Relaxed point defects in CaPbSn2O6 (Pmc21)

Each is one defect in a periodic cell, named by the atoms that it adds and removes. Nearby atoms may have rearranged, and its site needn't be the most stable one. Unless it was free, the lattice is the bulk crystal's, which may come from another functional.

One interstitial Sn atom (Ca8O48Pb8Sn17, charge +4), loosely relaxed in r2SCAN:
81
Lattice="0 11.2851 0 -8.0576 5.6425 -5.7057 -8.0576 5.6425 5.7057" pbc="T T T"
Ca -8.07 9.828 -5.461
Ca -8.061 15.444 -5.454
O -9.55 8.258 -4.061
O -6.469 8.294 -4.129
O -9.606 13.909 -4.098
O -6.517 13.92 -4.073
O -7.996 10.457 -3.074
O -8.128 16.077 -3.064
Sn -9.935 9.9 -2.91
Sn -6.077 9.888 -2.833
O -12.086 15.004 -2.8
Sn -10.061 15.495 -2.828
Sn -6.228 15.48 -2.772
Ca -7.986 7.086 -2.656
O -4.03 9.457 -2.741
Ca -8.036 12.749 -2.61
Pb -4.029 7.284 -2.31
O -10.241 11.592 -1.755
O -5.899 5.932 -1.711
O -5.663 11.481 -1.582
O -2.396 11.466 -1.573
O -10.474 17.046 -1.535
O -13.698 17.061 -1.544
O -6.507 8.631 -1.262
O -9.516 14.327 -1.262
O -9.815 8.74 -1.194
O -6.482 14.307 -1.186
O -14.356 20.028 -1.19
Pb -12.086 9.499 -0.712
O -8.123 6.511 -0.219
O -7.977 12.109 -0.21
Pb -4.027 4.3 -0.114
O -4.022 7.332 -0.134
Sn -14.287 12.766 -0.075
Sn -9.881 12.763 -0.075
Pb -12.082 15.599 -0.066
Sn -2 1.421 0.05
Sn -10.037 7.033 0.043
Sn -6.181 7.042 0.042
Sn -1.874 7.042 0.042
Pb -4.024 9.996 -0.033
Sn -6.054 12.707 0.049
O -12.079 12.826 0.017
Sn -14.133 18.318 0.043
O -12.082 18.724 -0.011
O -4.024 13.172 0.069
Ca -8.051 15.472 0.244
Ca -8.057 9.8 0.252
O -5.85 5.332 1.089
O -2.209 5.337 1.097
O -14.065 11.068 1.164
O -10.103 11.067 1.167
O -5.647 11.117 1.294
O -2.407 11.123 1.304
Sn -12.084 11.257 1.32
O -13.661 16.78 1.306
O -10.506 16.784 1.313
O -9.589 8.281 1.63
O -6.5 8.257 1.613
O -9.638 13.943 1.572
O -6.556 13.893 1.649
O -7.98 10.434 2.64
O -8.113 16.098 2.636
Pb -4.026 6.938 2.733
O -12.088 9.769 2.72
Pb -4.026 12.544 2.745
O -4.03 3.957 2.828
Sn -6.176 15.542 2.795
Pb -12.084 18.264 2.822
Sn -9.882 9.836 2.932
Sn -6.049 9.854 2.876
Sn -10.034 15.528 2.874
Ca -8.067 7.107 3.093
Ca -8.119 12.726 3.053
O -5.87 5.956 3.951
O -10.214 11.563 3.997
O -6.598 8.691 4.447
O -9.608 14.268 4.441
O -9.633 8.661 4.516
O -8.135 6.469 5.494
O -7.991 12.151 5.488

One interstitial Sn atom (Ca8O48Pb8Sn17, charge +2), loosely relaxed in r2SCAN:
81
Lattice="0 11.2851 0 -8.0576 5.6425 -5.7057 -8.0576 5.6425 5.7057" pbc="T T T"
Ca -8.064 15.457 -5.463
Ca -8.052 9.843 -5.449
O -6.433 8.226 -4.091
O -9.584 13.892 -4.063
O -6.513 13.854 -4.063
O -9.598 8.201 -4.042
O -8.062 16.069 -3.065
O -8.055 10.382 -3.039
Sn -9.998 9.85 -2.88
Sn -6.123 9.912 -2.878
O -12.085 9.525 -2.811
Pb -4.025 12.567 -2.829
Pb -12.083 12.66 -2.84
Sn -6.167 15.45 -2.806
Sn -10.008 15.516 -2.825
Ca -7.998 7.08 -2.625
Ca -8.039 12.704 -2.587
Pb -4.029 7.787 -2.007
O -10.219 11.567 -1.765
O -5.767 5.887 -1.674
O -5.839 11.576 -1.72
O -10.328 17.198 -1.716
O -6.474 8.649 -1.251
O -9.743 8.733 -1.168
O -9.588 14.338 -1.233
O -6.515 14.312 -1.194
O -14.434 20.017 -1.172
Pb -12.078 9.611 -0.436
O -8.066 6.526 -0.265
O -8.025 12.137 -0.186
Pb -4.025 4.363 -0.136
Sn -14.223 12.717 -0.069
Sn -9.946 12.714 -0.065
O -12.08 12.896 -0.077
O -4.024 13.032 -0.104
O -12.081 18.623 -0.052
Sn -1.974 1.422 0.02
Sn -10.005 7.036 0.004
Sn -6.078 12.707 0.019
Sn -14.162 18.323 0.003
Sn -6.148 7.003 0.083
Sn -1.906 7.005 0.086
Pb -12.08 15.572 0.057
Pb -4.022 9.961 0.2
Ca -8.036 9.814 0.251
Ca -8.065 15.482 0.261
O -4.023 7.186 0.353
O -5.894 5.262 1.097
O -2.16 5.263 1.101
O -13.94 10.962 1.084
O -10.238 10.966 1.093
O -13.986 16.614 1.059
O -10.181 16.617 1.07
O -5.813 11.022 1.159
O -2.242 11.027 1.169
O -9.596 8.218 1.641
O -6.529 8.249 1.636
O -9.671 13.873 1.619
O -6.506 13.839 1.664
Sn -12.09 11.641 1.784
O -12.087 15.558 2.528
O -8.048 10.426 2.637
O -4.029 9.544 2.681
O -12.088 9.657 2.699
O -8.053 16.021 2.675
Pb -4.026 12.587 2.772
Sn -6.109 15.493 2.825
Sn -9.988 15.552 2.833
Sn -9.945 9.81 2.898
Sn -6.102 9.875 2.879
Ca -8.067 7.063 3.115
Ca -8.097 12.723 3.084
O -5.893 5.934 3.938
O -10.346 11.518 4.036
O -5.793 11.569 3.98
O -10.274 17.21 3.99
O -9.605 8.67 4.51
O -6.531 8.696 4.467
O -9.655 14.299 4.471
O -8.048 12.174 5.443
O -8.089 6.497 5.515

One interstitial Sn atom (Ca8O48Pb8Sn17, charge +3, atomic moments summing to 0.9 μB), loosely relaxed in r2SCAN:
81
Lattice="0 11.2851 0 -8.0576 5.6425 -5.7057 -8.0576 5.6425 5.7057" pbc="T T T"
Ca -8.038 9.837 -5.452
Ca -8.095 15.446 -5.457
O -6.441 8.245 -4.095
O -9.596 13.886 -4.079
O -6.523 13.862 -4.069
O -9.599 8.212 -4.046
O -8.083 16.057 -3.071
O -8.064 10.4 -3.049
Sn -10 9.853 -2.874
Sn -6.131 9.928 -2.888
O -12.086 9.513 -2.785
Pb -4.023 12.574 -2.809
Sn -6.197 15.435 -2.794
Sn -10.027 15.508 -2.828
Ca -7.998 7.067 -2.652
Ca -8.052 12.711 -2.586
Pb -4.03 7.784 -2.036
O -5.767 5.869 -1.686
O -10.261 11.569 -1.743
O -5.849 11.581 -1.722
O -10.347 17.185 -1.708
O -6.387 8.633 -1.271
O -9.729 8.747 -1.162
O -9.606 14.332 -1.235
O -6.532 14.309 -1.182
O -14.449 20.032 -1.164
Pb -12.081 9.627 -0.447
O -8.073 6.522 -0.281
O -8.032 12.124 -0.176
Pb -4.024 4.331 -0.149
Sn -14.222 12.723 -0.062
Sn -9.945 12.72 -0.058
O -4.023 13.022 -0.135
O -12.082 18.647 -0.08
Sn -1.968 1.418 0.025
Sn -10.012 7.046 -0.004
Sn -6.084 12.704 0.022
Sn -14.157 18.332 -0.004
Sn -6.16 6.991 0.069
Sn -1.895 6.993 0.071
O -12.08 12.865 0.097
Pb -12.08 15.579 0.05
O -4.024 7.258 0.216
Pb -4.024 9.992 0.169
Ca -8.012 9.802 0.251
Ca -8.078 15.479 0.256
O -5.836 5.29 1.12
O -2.22 5.295 1.128
O -13.946 16.635 1.069
O -10.222 16.638 1.08
O -13.932 11.011 1.152
O -10.24 11.011 1.158
O -5.802 11.019 1.157
O -2.254 11.025 1.168
O -9.588 8.223 1.637
O -6.516 8.239 1.623
O -9.662 13.891 1.613
O -6.503 13.848 1.662
Sn -12.087 11.581 1.804
O -8.027 10.413 2.632
O -12.086 15.516 2.591
O -4.03 9.508 2.667
O -12.089 9.678 2.717
O -8.043 16.042 2.658
Pb -4.025 6.98 2.776
Pb -4.027 12.588 2.778
Sn -6.109 15.496 2.83
Sn -9.977 15.567 2.822
Sn -9.915 9.793 2.911
Sn -6.084 9.867 2.875
Ca -8.056 7.069 3.118
Ca -8.096 12.709 3.057
O -5.85 5.934 3.961
O -10.348 11.498 4.027
O -5.777 11.558 3.986
O -10.263 17.211 3.991
O -9.732 14.278 4.443
O -9.587 8.665 4.523
O -6.514 8.692 4.466
O -8.042 12.166 5.429
O -8.081 6.483 5.528

O in place of one Ca atom (Ca7O49Pb8Sn16, charge -2), loosely relaxed in r2SCAN:
80
Lattice="0 11.2851 0 -8.0576 5.6425 -5.7057 -8.0576 5.6425 5.7057" pbc="T T T"
Ca -8.06 15.422 -5.465
O -8.083 11.446 -4.674
O -9.633 13.868 -4.076
O -6.477 13.872 -4.083
O -9.745 8.13 -3.964
O -6.36 8.125 -3.962
O -8.055 16.036 -3.059
Sn -10.013 9.864 -2.907
Sn -6.101 9.864 -2.908
Sn -10.031 15.502 -2.874
Sn -6.08 15.504 -2.879
O -12.106 9.42 -2.805
O -4.014 9.427 -2.814
Ca -8.044 12.67 -2.669
Ca -8.051 7.103 -2.577
O -8.056 10.304 -2.583
O -5.805 5.892 -1.702
O -10.37 11.529 -1.688
O -5.746 11.541 -1.693
O -10.308 17.166 -1.694
O -9.691 8.657 -1.214
O -6.427 8.66 -1.214
O -9.67 14.357 -1.202
O -6.448 14.352 -1.21
Pb -4.068 4.251 -0.152
O -8.055 6.48 -0.224
O -8.057 12.211 -0.227
Pb -12.048 9.94 -0.112
Pb -4.058 9.936 -0.109
Pb -12.045 15.543 -0.146
Sn -1.936 1.428 0.014
Sn -10.013 7.042 0.01
Sn -6.094 7.043 0.009
Sn -2.049 6.997 0.047
O -4.057 7.439 -0.044
Sn -14.178 12.717 0.012
Sn -10.025 12.69 -0.009
Sn -6.086 12.688 -0.007
O -4.027 13.046 0.031
O -12.079 13.052 0.023
Sn -14.053 18.299 0.036
O -12.045 18.727 -0.04
Ca -8.062 9.867 0.092
Ca -8.058 15.45 0.277
O -5.824 5.326 1.137
O -13.883 11.004 1.125
O -10.264 10.997 1.132
O -5.85 10.988 1.125
O -2.228 11.002 1.133
O -10.289 16.616 1.147
O -2.629 5.475 1.302
O -13.513 16.769 1.294
O -9.591 8.219 1.618
O -6.505 8.21 1.624
O -9.597 13.858 1.631
O -6.518 13.857 1.628
O -8.054 10.413 2.593
Pb -3.976 12.632 2.746
O -8.055 16.026 2.681
Pb -4.08 6.982 2.815
O -12.081 9.559 2.784
O -4.034 9.557 2.791
Pb -12.126 12.632 2.75
Pb -12.031 18.266 2.811
Sn -9.995 9.854 2.856
Sn -6.116 9.855 2.857
Sn -10.028 15.463 2.872
Sn -6.083 15.468 2.868
Ca -8.052 7.107 3.131
Ca -8.053 12.705 3.105
O -5.784 5.833 4.043
O -5.826 11.52 4.042
O -10.331 17.103 4.049
O -10.285 11.503 4.054
O -9.745 8.539 4.363
O -6.386 8.552 4.371
O -9.616 14.254 4.486
O -6.505 14.261 4.48
O -8.058 6.482 5.502
O -8.048 12.375 5.53

O in place of one Ca atom (Ca7O49Pb8Sn16, charge -4), loosely relaxed in r2SCAN:
80
Lattice="0 11.2851 0 -8.0576 5.6425 -5.7057 -8.0576 5.6425 5.7057" pbc="T T T"
Ca -8.061 15.455 -5.464
O -9.655 13.885 -4.058
O -6.453 13.882 -4.06
O -10.14 7.966 -3.887
O -5.956 7.971 -3.894
O -8.055 9.175 -3.95
O -8.054 16.013 -3.073
Sn -9.697 9.887 -2.984
Sn -6.414 9.893 -2.986
Sn -6.031 4.265 -2.906
Sn -10.082 15.549 -2.905
Ca -8.046 7.123 -2.783
O -12.116 9.542 -2.822
O -4.002 9.545 -2.826
Ca -8.052 13.016 -2.54
O -8.056 10.859 -2.175
O -5.755 5.914 -1.735
O -10.361 17.185 -1.727
O -10.485 11.498 -1.625
O -5.629 11.513 -1.632
O -9.643 8.701 -1.246
O -6.474 8.701 -1.249
O -9.642 14.365 -1.247
O -6.471 14.368 -1.244
O -8.057 6.47 -0.323
Pb -11.985 9.936 -0.256
Pb -4.126 9.937 -0.258
Pb -3.964 4.313 -0.125
O -4.026 7.406 -0.089
O -8.058 12.372 -0.055
Pb -12.144 15.601 -0.121
O -12.081 18.687 -0.089
Sn -1.974 1.432 0.012
Sn -1.952 7.038 0.003
Sn -10.001 7.058 -0.043
Sn -6.111 7.058 -0.043
Sn -14.138 12.719 0.007
Sn -10.05 12.717 -0.002
Sn -6.063 12.718 -0.003
O -12.058 13.092 -0.032
O -4.051 13.092 -0.012
Sn -14.163 18.326 0
Ca -8.06 9.98 0.114
Ca -8.06 15.446 0.257
O -13.889 10.934 1.037
O -2.219 10.931 1.04
O -5.83 5.35 1.086
O -10.256 10.995 1.118
O -5.863 10.987 1.107
O -10.281 16.639 1.094
O -2.389 5.499 1.293
O -13.727 16.785 1.283
O -9.603 8.212 1.593
O -6.507 8.207 1.594
O -9.612 13.905 1.628
O -6.499 13.899 1.63
O -8.056 10.373 2.573
O -8.055 16.094 2.642
Pb -4.019 6.947 2.756
Sn -10.013 9.855 2.844
Sn -6.101 9.856 2.843
Pb -12.086 12.79 2.756
Pb -4.022 12.789 2.757
Sn -10.024 15.518 2.842
Sn -6.089 15.52 2.84
Pb -12.089 18.233 2.751
O -12.067 9.506 2.859
O -4.051 9.507 2.862
Ca -8.052 12.68 3.137
Ca -8.055 7.159 3.174
O -5.828 5.903 4
O -10.283 17.177 4.007
O -10.234 11.476 4.062
O -5.89 11.494 4.05
O -9.727 8.571 4.389
O -6.398 8.573 4.385
O -9.621 14.317 4.459
O -6.499 14.322 4.46
O -8.057 6.536 5.607
O -8.059 12.327 5.557

O in place of one Ca atom (Ca7O49Pb8Sn16, charge -1, atomic moments summing to 0.9 μB), loosely relaxed in r2SCAN:
80
Lattice="0 11.2851 0 -8.0576 5.6425 -5.7057 -8.0576 5.6425 5.7057" pbc="T T T"
Ca -8.059 15.45 -5.454
O -8.055 11.317 -4.759
O -9.614 13.867 -4.097
O -6.499 13.859 -4.095
O -9.75 8.12 -3.951
O -6.357 8.108 -3.947
O -8.055 16.037 -3.06
Sn -10.005 9.839 -2.879
Sn -6.108 9.836 -2.882
Sn -10.03 15.497 -2.87
Sn -6.084 15.498 -2.875
O -4.022 9.449 -2.83
O -12.095 9.454 -2.842
O -12.09 15.157 -2.827
Ca -8.052 7.094 -2.584
O -8.055 10.31 -2.614
Ca -8.049 12.673 -2.627
O -5.787 5.875 -1.687
O -10.361 11.517 -1.678
O -5.745 11.518 -1.675
O -10.325 17.154 -1.681
O -9.689 8.658 -1.195
O -6.436 8.658 -1.196
O -9.648 14.33 -1.219
O -6.46 14.326 -1.222
O -8.057 6.475 -0.231
O -8.055 12.191 -0.211
Pb -4.021 4.249 -0.147
Pb -12.041 9.961 -0.111
Pb -4.073 9.964 -0.132
Pb -12.087 15.535 -0.15
Sn -1.932 1.437 0.02
Sn -10.006 7.031 0.02
Sn -6.105 7.031 0.016
Sn -2.103 7.076 -0.009
O -4.079 7.455 -0.026
Sn -14.183 12.725 0.012
Sn -10.027 12.692 0.001
Sn -6.084 12.689 0.005
O -12.079 13.063 0.017
O -4.029 13.058 0.022
Sn -14.007 18.364 -0.007
O -12.028 18.743 -0.008
Ca -8.061 9.845 0.14
Ca -8.056 15.448 0.26
O -5.801 5.323 1.133
O -13.87 11.004 1.131
O -10.29 11.003 1.148
O -5.815 10.998 1.148
O -2.26 11.014 1.152
O -10.314 16.623 1.153
O -2.402 5.48 1.257
O -13.719 16.758 1.252
O -9.595 8.218 1.628
O -6.497 8.205 1.635
O -9.595 13.869 1.626
O -6.512 13.865 1.629
O -8.055 10.404 2.584
Pb -12.151 12.635 2.713
Pb -3.958 12.639 2.713
O -8.054 16.049 2.664
Pb -4.07 6.986 2.798
O -12.085 9.528 2.829
Pb -12.032 18.277 2.813
Sn -9.999 9.858 2.866
Sn -6.112 9.856 2.869
Sn -10.022 15.478 2.86
Sn -6.088 15.483 2.862
Ca -8.049 7.121 3.141
Ca -8.05 12.693 3.061
O -5.781 5.848 4.041
O -10.273 11.544 4.029
O -5.842 11.558 4.025
O -10.34 17.105 4.061
O -9.757 8.56 4.382
O -6.398 8.575 4.394
O -9.573 14.267 4.474
O -6.537 14.274 4.477
O -8.061 6.48 5.512
O -8.058 12.255 5.541

O in place of one Ca atom (Ca7O49Pb8Sn16, charge -3, atomic moments summing to 0.9 μB), loosely relaxed in r2SCAN:
80
Lattice="0 11.2851 0 -8.0576 5.6425 -5.7057 -8.0576 5.6425 5.7057" pbc="T T T"
Ca -8.062 15.466 -5.473
O -9.651 13.894 -4.071
O -6.462 13.895 -4.073
O -10.038 7.988 -3.906
O -6.058 7.997 -3.915
O -8.056 9.411 -3.82
O -8.055 16.036 -3.066
Sn -6.048 4.264 -2.902
Sn -9.883 9.889 -2.924
Sn -6.226 9.89 -2.926
Sn -10.067 15.548 -2.9
O -12.093 9.515 -2.84
O -4.022 9.513 -2.84
Ca -8.044 7.158 -2.705
Ca -8.058 13.003 -2.575
O -8.053 10.783 -2.217
O -5.767 5.911 -1.73
O -10.357 17.179 -1.718
O -10.484 11.5 -1.638
O -5.618 11.504 -1.636
O -9.632 14.352 -1.255
O -6.476 14.353 -1.253
O -9.64 8.686 -1.244
O -6.482 8.681 -1.249
O -8.059 6.481 -0.299
Pb -12.023 9.93 -0.19
Pb -4.087 9.929 -0.191
O -8.056 12.302 -0.166
Pb -3.968 4.311 -0.135
O -4.029 7.403 -0.079
Pb -12.141 15.601 -0.13
O -12.08 18.693 -0.08
Sn -1.975 1.427 -0.001
Sn -1.955 7.033 0.002
Sn -10.012 7.051 -0.033
Sn -6.101 7.05 -0.032
Sn -14.137 12.716 -0.006
Sn -10.044 12.707 -0.009
Sn -6.067 12.706 -0.007
O -12.059 13.089 -0.016
O -4.05 13.091 0.006
Sn -14.161 18.323 0.001
Ca -8.058 9.924 0.142
Ca -8.058 15.455 0.258
O -13.887 10.949 1.046
O -2.223 10.944 1.048
O -5.824 5.338 1.089
O -10.253 10.989 1.11
O -5.861 10.981 1.105
O -10.295 16.634 1.102
O -2.408 5.501 1.286
O -13.705 16.793 1.285
O -9.603 8.218 1.593
O -6.506 8.211 1.595
O -9.598 13.889 1.618
O -6.51 13.88 1.624
O -8.056 10.391 2.578
O -8.055 16.078 2.641
Pb -12.11 12.745 2.74
Pb -4.002 12.749 2.743
Pb -4.036 6.971 2.754
O -12.073 9.53 2.822
O -4.046 9.525 2.83
Sn -10.005 9.863 2.843
Sn -6.108 9.864 2.844
Sn -10.028 15.507 2.835
Sn -6.084 15.51 2.833
Pb -12.067 18.257 2.751
Ca -8.053 12.696 3.149
Ca -8.056 7.142 3.157
O -5.819 5.895 3.991
O -10.258 11.498 4.041
O -5.859 11.511 4.036
O -10.295 17.167 4
O -9.742 8.574 4.382
O -6.389 8.578 4.381
O -9.633 14.318 4.456
O -6.486 14.325 4.458
O -8.059 12.327 5.542
O -8.057 6.548 5.575

O in place of one Pb atom (Ca8O49Pb7Sn16, charge +2, atomic moments summing to 1.7 μB), loosely relaxed in r2SCAN:
80
Lattice="0 11.2851 0 -8.0576 5.6425 -5.7057 -8.0576 5.6425 5.7057" pbc="T T T"
Ca -8.05 9.811 -5.388
Ca -8.013 15.432 -5.425
O -9.599 13.866 -4.052
O -6.481 13.901 -4.081
O -9.678 8.215 -4.042
O -6.492 8.246 -4.019
O -8.101 16.073 -3.069
O -8.113 10.426 -3.03
Sn -10.068 15.463 -2.852
O -12.083 9.288 -2.818
Sn -10.053 9.861 -2.823
Sn -6.087 9.911 -2.782
Sn -6.118 15.554 -2.846
O -12.106 14.673 -2.671
Ca -8.045 7.105 -2.592
Ca -8.027 12.757 -2.628
O -10.558 11.675 -1.808
O -5.907 11.709 -1.816
O -5.769 5.952 -1.676
O -10.399 17.216 -1.708
O -1.642 3.091 -1.152
O -9.665 8.723 -1.175
O -6.571 8.718 -1.205
O -9.596 14.351 -1.198
O -6.488 14.439 -1.179
Pb -3.998 4.302 -0.216
O -8.046 6.516 -0.192
O -8.074 12.139 -0.217
Sn -6.093 12.756 -0.082
Sn -10.022 7.062 0.028
Sn -6.083 7.131 -0.01
Sn -1.965 7.123 -0.01
Pb -12.083 9.892 0.018
Sn -2.006 12.636 0.008
Sn -14.144 12.72 0.028
Sn -10.05 12.736 -0.001
Sn -14.133 18.328 -0.011
Pb -12.062 15.55 0.096
O -12.084 18.678 0.117
O -12.094 13.08 0.216
O -4.061 13.121 0.162
O -4.022 7.405 0.334
Ca -8.123 9.817 0.279
O -4.731 10.149 0.335
Ca -8.136 15.483 0.285
O -5.681 10.859 1.036
O -13.888 11.016 1.132
O -10.261 11.024 1.137
O -13.944 16.625 1.111
O -10.229 16.656 1.17
O -5.578 5.481 1.294
O -2.451 5.493 1.286
O -2.52 11.127 1.34
O -6.49 13.814 1.632
O -6.491 8.152 1.718
O -9.611 8.261 1.656
O -9.646 13.907 1.655
Pb -4.064 6.886 2.515
O -7.984 10.429 2.634
Pb -3.902 12.621 2.658
Pb -12.085 12.732 2.707
O -12.098 15.211 2.714
O -8.002 16.037 2.673
Pb -12.075 18.315 2.728
O -12.088 9.529 2.778
Sn -6.066 9.739 2.938
Sn -9.991 9.895 2.878
Sn -10.041 15.534 2.934
Sn -6.062 15.46 2.859
Ca -8.12 7.063 3.138
Ca -8.088 12.762 3.104
O -5.665 11.568 3.848
O -5.589 6.012 3.918
O -10.338 11.563 4.04
O -10.246 17.278 3.955
O -9.556 14.33 4.482
O -6.47 14.333 4.504
O -6.596 8.675 4.559
O -8.059 6.47 5.53
O -8.054 12.135 5.488

O in place of one Pb atom (Ca8O49Pb7Sn16, charge +4, atomic moments summing to 1.7 μB), loosely relaxed in r2SCAN:
80
Lattice="0 11.2851 0 -8.0576 5.6425 -5.7057 -8.0576 5.6425 5.7057" pbc="T T T"
Ca -8.09 9.775 -5.394
Ca -8.019 15.429 -5.417
O -6.482 8.274 -4.056
O -9.619 13.865 -4.053
O -6.511 13.881 -4.081
O -9.646 8.226 -4.042
O -8.11 16.066 -3.065
O -8.039 10.453 -3.03
Sn -10.072 15.477 -2.866
Sn -6.131 15.511 -2.85
O -12.082 9.318 -2.804
Sn -10.013 9.869 -2.835
Sn -6.05 9.892 -2.767
Ca -8.048 12.771 -2.651
O -12.107 14.709 -2.668
Ca -8.02 7.095 -2.625
O -5.67 11.81 -1.878
O -10.533 11.669 -1.812
O -5.753 5.923 -1.695
O -10.473 17.2 -1.649
O -9.668 8.736 -1.174
O -6.58 8.704 -1.207
O -9.649 14.381 -1.171
O -6.534 14.434 -1.18
O -8.029 12.112 -0.277
Pb -3.997 4.333 -0.168
O -8.056 6.478 -0.199
Pb -12.084 9.96 -0.067
Sn -6.07 12.789 -0.083
Sn -9.993 7.08 0.015
Sn -6.085 7.114 -0.012
Sn -1.957 7.107 -0.009
Sn -14.166 12.701 0.02
Sn -10.023 12.715 -0.005
Sn -2.024 12.67 -0.003
Pb -12.046 15.486 -0.015
Sn -14.156 18.345 -0.027
O -12.092 13.022 0.194
Ca -8.104 9.81 0.287
O -4.727 10.169 0.329
O -4.061 13.173 0.289
Ca -8.105 15.449 0.282
O -12.078 18.78 0.35
O -4.02 7.376 0.352
O -5.672 10.884 1.021
O -13.877 10.993 1.143
O -10.282 11.002 1.153
O -5.617 5.461 1.278
O -2.405 5.468 1.267
O -2.517 11.169 1.347
O -13.666 16.799 1.271
O -10.49 16.811 1.306
O -6.531 13.837 1.625
O -9.668 13.93 1.629
O -9.587 8.237 1.663
O -6.486 8.167 1.701
Pb -4.058 6.894 2.525
Pb -12.092 18.2 2.53
O -7.977 10.43 2.634
Pb -3.896 12.658 2.643
Pb -12.081 12.725 2.683
O -8.074 16.066 2.671
O -12.09 9.148 2.848
O -12.098 15.106 2.806
Sn -6.096 15.47 2.847
Sn -6.066 9.755 2.93
Sn -9.977 9.853 2.876
Sn -10.077 15.528 2.949
Ca -8.082 7.082 3.105
Ca -8.109 12.753 3.077
O -5.611 6.011 3.909
O -5.616 11.569 3.902
O -10.5 17.394 3.876
O -10.354 11.539 4.02
O -9.548 14.329 4.487
O -6.466 14.348 4.503
O -9.66 8.736 4.563
O -6.558 8.698 4.574
O -8.103 6.44 5.457
O -8.038 12.095 5.484

O in place of one Pb atom (Ca8O49Pb7Sn16, charge -2), loosely relaxed in r2SCAN:
80
Lattice="0 11.2851 0 -8.0576 5.6425 -5.7057 -8.0576 5.6425 5.7057" pbc="T T T"
Ca -8.074 9.836 -5.402
Ca -8.008 15.414 -5.446
O -9.615 8.244 -4.069
O -9.623 13.879 -4.084
O -6.521 13.892 -4.097
O -6.461 8.208 -4.028
O -8.098 16.04 -3.087
O -8.06 10.383 -3.037
Sn -10.023 9.868 -2.857
Sn -10.075 15.483 -2.856
Sn -6.108 15.524 -2.861
Pb -4.03 7.051 -2.78
Sn -6.062 9.899 -2.794
Ca -8.043 7.083 -2.594
Ca -8.077 12.733 -2.607
O -12.072 14.942 -2.563
O -5.944 11.777 -1.976
O -5.9 5.962 -1.769
O -10.273 11.577 -1.729
O -13.699 17.089 -1.551
O -10.357 17.128 -1.607
O -6.601 8.661 -1.266
O -9.689 8.695 -1.198
O -9.581 14.31 -1.214
O -6.517 14.405 -1.226
O -8.056 6.551 -0.192
O -4.016 7.309 -0.236
O -8.038 12.168 -0.162
Pb -4.017 4.336 -0.063
Pb -12.046 9.928 -0.077
Sn -6.056 12.725 -0.128
O -4.039 13.164 -0.065
Sn -10.018 7.052 0.039
Sn -6.066 7.12 -0.006
Sn -1.965 7.096 -0.024
Sn -2.022 12.63 0.043
Sn -10.015 12.694 0.022
O -12.083 12.956 -0.021
Pb -12.049 15.516 0.03
Sn -14.115 18.311 0.032
Sn -14.155 12.654 0.056
O -12.062 18.753 0.156
Ca -8.034 9.828 0.276
O -5.725 10.743 0.333
Ca -8.065 15.493 0.273
O -5.859 5.379 1.096
O -2.176 5.376 1.106
O -13.9 10.92 1.092
O -10.212 10.944 1.11
O -13.899 16.582 1.126
O -10.272 16.661 1.205
O -2.466 11.132 1.336
O -9.637 13.886 1.648
O -6.494 13.894 1.551
O -9.582 8.223 1.671
O -6.464 8.208 1.685
O -5.616 11.229 1.712
O -4.023 3.997 2.721
Pb -4.027 6.93 2.747
O -7.986 10.361 2.688
O -8.05 16.015 2.668
O -12.078 9.54 2.815
Pb -3.955 12.601 2.771
O -12.084 15.162 2.835
Sn -6.08 15.497 2.821
Pb -12.022 18.312 2.801
Sn -9.983 9.86 2.877
Sn -10.044 15.506 2.931
Sn -6.04 9.741 3.011
Ca -8.018 12.711 3.076
Ca -8.078 7.044 3.181
O -10.197 11.585 3.941
O -5.847 5.926 3.983
O -10.215 17.237 3.987
O -6.422 14.284 4.446
O -9.645 8.678 4.525
O -9.508 14.305 4.466
O -6.589 8.609 4.574
O -8.031 12.172 5.496
O -8.088 6.46 5.597

O in place of one Pb atom (Ca8O49Pb7Sn16, charge -4), relaxed in r2SCAN:
80
Lattice="0 11.2851 0 -8.0576 5.6425 -5.7057 -8.0576 5.6425 5.7057" pbc="T T T"
Ca -8.056 15.512 -5.42
Ca -7.977 9.855 -5.293
O -9.646 8.226 -4.025
O -6.508 8.195 -3.994
O -9.585 13.871 -3.985
O -6.481 13.904 -4.024
O -8.062 16.071 -3.039
O -7.96 10.314 -2.931
Sn -10.052 15.54 -2.856
O -4.031 3.889 -2.846
Pb -4.032 7.111 -2.755
Sn -9.969 9.879 -2.813
Pb -12.088 12.702 -2.798
O -12.089 15.119 -2.817
Sn -6.103 15.539 -2.792
Sn -5.806 9.782 -2.659
Ca -7.989 12.648 -2.57
Ca -8.07 7.12 -2.531
O -5.859 11.652 -1.768
O -5.867 5.962 -1.681
O -10.214 11.594 -1.708
O -10.264 17.287 -1.738
O -4.036 9.205 -1.503
O -6.687 8.621 -1.174
O -6.519 14.347 -1.172
O -9.658 14.398 -1.157
O -9.698 8.741 -1.132
O -14.481 20.026 -1.133
O -8.052 12.193 -0.17
O -12.086 12.99 -0.203
O -8.077 6.531 -0.131
Pb -12.086 9.957 -0.069
Pb -12.087 15.687 -0.127
Sn -10.034 7.066 0.045
Sn -14.15 12.732 0.049
Sn -6.051 12.672 0.02
Sn -2.007 12.674 0.018
O -4.028 13.144 -0.026
Sn -14.139 18.351 0.042
Pb -4.029 4.433 0.085
Sn -6.091 7.112 0.066
Sn -1.97 7.112 0.067
Sn -10.027 12.733 0.051
O -12.084 18.772 0.077
O -4.029 6.995 0.193
Ca -8.065 9.874 0.289
Ca -8.145 15.495 0.413
O -5.989 5.328 1.15
O -13.897 10.981 1.133
O -10.279 10.985 1.138
O -2.068 5.331 1.155
O -5.806 11.042 1.18
O -2.263 11.056 1.194
O -13.909 16.687 1.178
O -10.268 16.693 1.188
O -6.529 8.217 1.725
O -9.63 8.27 1.68
O -9.609 13.848 1.709
O -6.466 13.861 1.682
O -12.089 15.007 1.907
Pb -4.026 12.58 2.638
O -8.052 10.432 2.667
O -4.031 3.957 2.767
Sn -6.067 9.898 2.848
O -8.15 15.952 2.775
Pb -12.089 18.355 2.808
Sn -10.014 9.898 2.915
Sn -6.145 15.52 2.891
Sn -10.317 15.426 3.047
Ca -8.125 7.001 3.133
Ca -8.049 12.766 3.177
O -10.259 17.291 3.938
O -5.901 5.958 3.995
O -10.25 11.603 4.024
O -5.851 11.65 3.964
O -9.604 8.704 4.533
O -6.467 8.756 4.548
O -9.44 14.266 4.532
O -8.069 6.544 5.534
O -8.043 12.179 5.572
